Relaxed point defects in TaAgCu2S2Te2 (Cmm2)

Each is one defect in a periodic cell, named by the atoms that it adds and removes. Nearby atoms may have rearranged, and its site needn't be the most stable one. Unless it was free, the lattice is the bulk crystal's, which may come from another functional.

One interstitial H atom (Ag6Cu12HS12Ta6Te12, charge +1), loosely relaxed in r2SCAN:
49
Lattice="8.3628 0 6.1424 8.3628 0 -6.1424 -4.1814 12.0485 0" pbc="T T T"
S 6.132 4.017 -4.924
S 6.473 8.018 -4.925
H 5.845 12.023 -3.733
Ag 4.2 4.011 -3.162
Ag 8.408 8.027 -3.164
Ag 3.643 12.044 -2.967
Te 4.209 1.801 -1.516
Te 12.574 1.8 -1.532
Te 8.38 2.228 -1.488
Te 8.385 5.818 -1.529
Te 4.219 6.233 -1.534
Te 4.209 9.82 -1.484
Te 0.035 10.241 -1.526
Te 8.395 10.247 -1.536
Ta 4.227 4.034 -0.053
Ta 12.57 4.027 -0.06
Ta 0.044 8.013 -0.056
Ta 8.392 8.029 -0.061
Ta 8.402 0.002 -0.013
Cu 10.497 2.013 0.044
Cu 14.661 2.026 0.023
Cu -2.065 6.02 0.009
Cu 2.127 6.028 0.01
Cu 6.303 6.039 0.023
Cu 10.477 6.027 0.013
Cu -2.061 9.993 0.027
Cu 10.489 10.013 0.008
Cu 6.29 2.008 0.073
Cu 2.125 2.052 0.052
Cu 2.115 10.044 0.066
Cu 6.328 10.054 0.051
S 10.34 0.007 1.243
S 2.294 4.038 1.224
S 6.146 4.032 1.229
S 10.646 4.027 1.218
S 1.963 8.02 1.225
S 6.471 8.04 1.223
S 10.319 8.027 1.217
S -2.03 12.037 1.155
S 10.627 12.042 1.152
S 6.476 0.002 1.266
Ag 8.415 0.002 2.998
Ag 4.234 4.018 2.982
Ag 8.389 8.023 2.98
Te 8.405 2.205 4.646
Te 8.394 5.802 4.613
Te 4.205 6.238 4.608
Te 4.22 9.837 4.626
Ta 4.22 12.042 6.083

One interstitial H atom (Ag6Cu12HS12Ta6Te12, charge -1), loosely relaxed in r2SCAN:
49
Lattice="8.3628 0 6.1424 8.3628 0 -6.1424 -4.1814 12.0485 0" pbc="T T T"
S 6.112 4.024 -4.948
S 6.336 7.961 -4.899
Ag 8.38 0.006 -3.157
Ag 4.203 4.02 -3.181
Ag 8.372 8.103 -3.128
Te 4.177 6.242 -1.556
Te 0.008 10.285 -1.595
Te 4.171 1.807 -1.541
Te 12.546 1.806 -1.548
Te 8.363 2.232 -1.534
Te 8.359 5.848 -1.541
Te 4.188 9.843 -1.518
Te 8.369 10.281 -1.47
Ta 8.363 0.013 -0.057
Ta 4.173 4.034 -0.087
Ta 12.555 4.027 -0.081
Cu 2.086 2.02 0.027
Cu 6.264 2.022 0.011
Cu 10.456 2.018 0.017
Cu 14.636 2.015 0.021
Cu 6.263 6.047 0.003
Cu 10.457 6.035 0.003
Cu -2.046 6.061 -0.005
Cu 2.056 6.074 -0.012
Ta 8.366 8.043 -0.032
Cu 2.11 10.048 0.049
Ta 0.007 8.168 0.087
Cu -2.096 10.037 0.051
Cu 6.267 10.038 0.052
Cu 10.466 10.042 0.066
H 0.004 9.581 1.128
S 1.933 0.012 1.22
S 6.438 0.024 1.215
S 10.282 0.014 1.228
S 14.808 0.023 1.234
S 2.251 4.036 1.188
S 6.098 4.029 1.194
S 10.63 4.028 1.198
S 2.039 7.964 1.248
S 6.432 8.027 1.23
S 10.297 8.017 1.23
Ag 8.349 0.006 2.99
Ag 4.164 4.026 2.954
Ag 8.366 8.037 3.038
Te 8.365 2.22 4.62
Te 8.366 5.791 4.586
Te 4.19 6.236 4.595
Te 4.178 9.833 4.627
Ta 8.369 -0.001 6.09

One interstitial H atom (Ag6Cu12HS12Ta6Te12, atomic moments summing to 0.7 μB), relaxed in r2SCAN:
49
Lattice="8.3628 0 6.1424 8.3628 0 -6.1424 -4.1814 12.0485 0" pbc="T T T"
S 6.115 4.036 -4.912
S 6.453 8.063 -4.92
Ag 4.187 4.003 -3.159
Ag 8.41 8.023 -3.153
Ag 4.171 12.019 -3.141
Te -0.07 10.244 -1.713
Te 4.172 1.794 -1.514
Te 12.551 1.811 -1.514
Te 8.367 2.214 -1.528
Te 8.359 5.808 -1.533
Te 4.172 6.228 -1.541
Te 8.33 10.254 -1.527
Te 4.063 9.837 -1.449
Ta 4.179 4.02 -0.058
Ta 8.35 8.032 -0.067
Ta 8.34 0.026 -0.023
Cu 6.27 2.043 0.021
Cu 10.454 2.021 0.032
Ta 12.557 4.033 -0.05
Cu 2.068 5.999 0.015
Cu 6.262 6.029 0.004
Cu 10.454 6.028 0.007
Cu -2.047 6.072 0.037
Ta 0.052 8.137 -0.004
Cu 6.228 10.033 0.023
Cu 10.433 10.044 0.026
Cu -2.097 10.053 -0.022
Cu 2.086 2.007 0.054
Cu 14.635 2.02 0.052
Cu 1.938 10.134 0.18
H 0.398 9.82 0.832
S 10.283 0.003 1.222
S 14.794 0.002 1.233
S 2.261 4.012 1.232
S 6.107 4.034 1.214
S 10.626 4.031 1.219
S 6.418 8.023 1.202
S 10.28 8.024 1.202
S -2.262 12.031 1.223
S 6.436 0.099 1.288
S 2.015 7.905 1.257
Ag 8.392 0.029 3.009
Ag 4.193 4.026 2.988
Ag 8.348 7.956 2.957
Te 8.365 2.236 4.648
Te 8.363 5.817 4.631
Te 4.2 6.244 4.626
Te 4.148 9.842 4.607
Ta 8.354 0.002 6.095
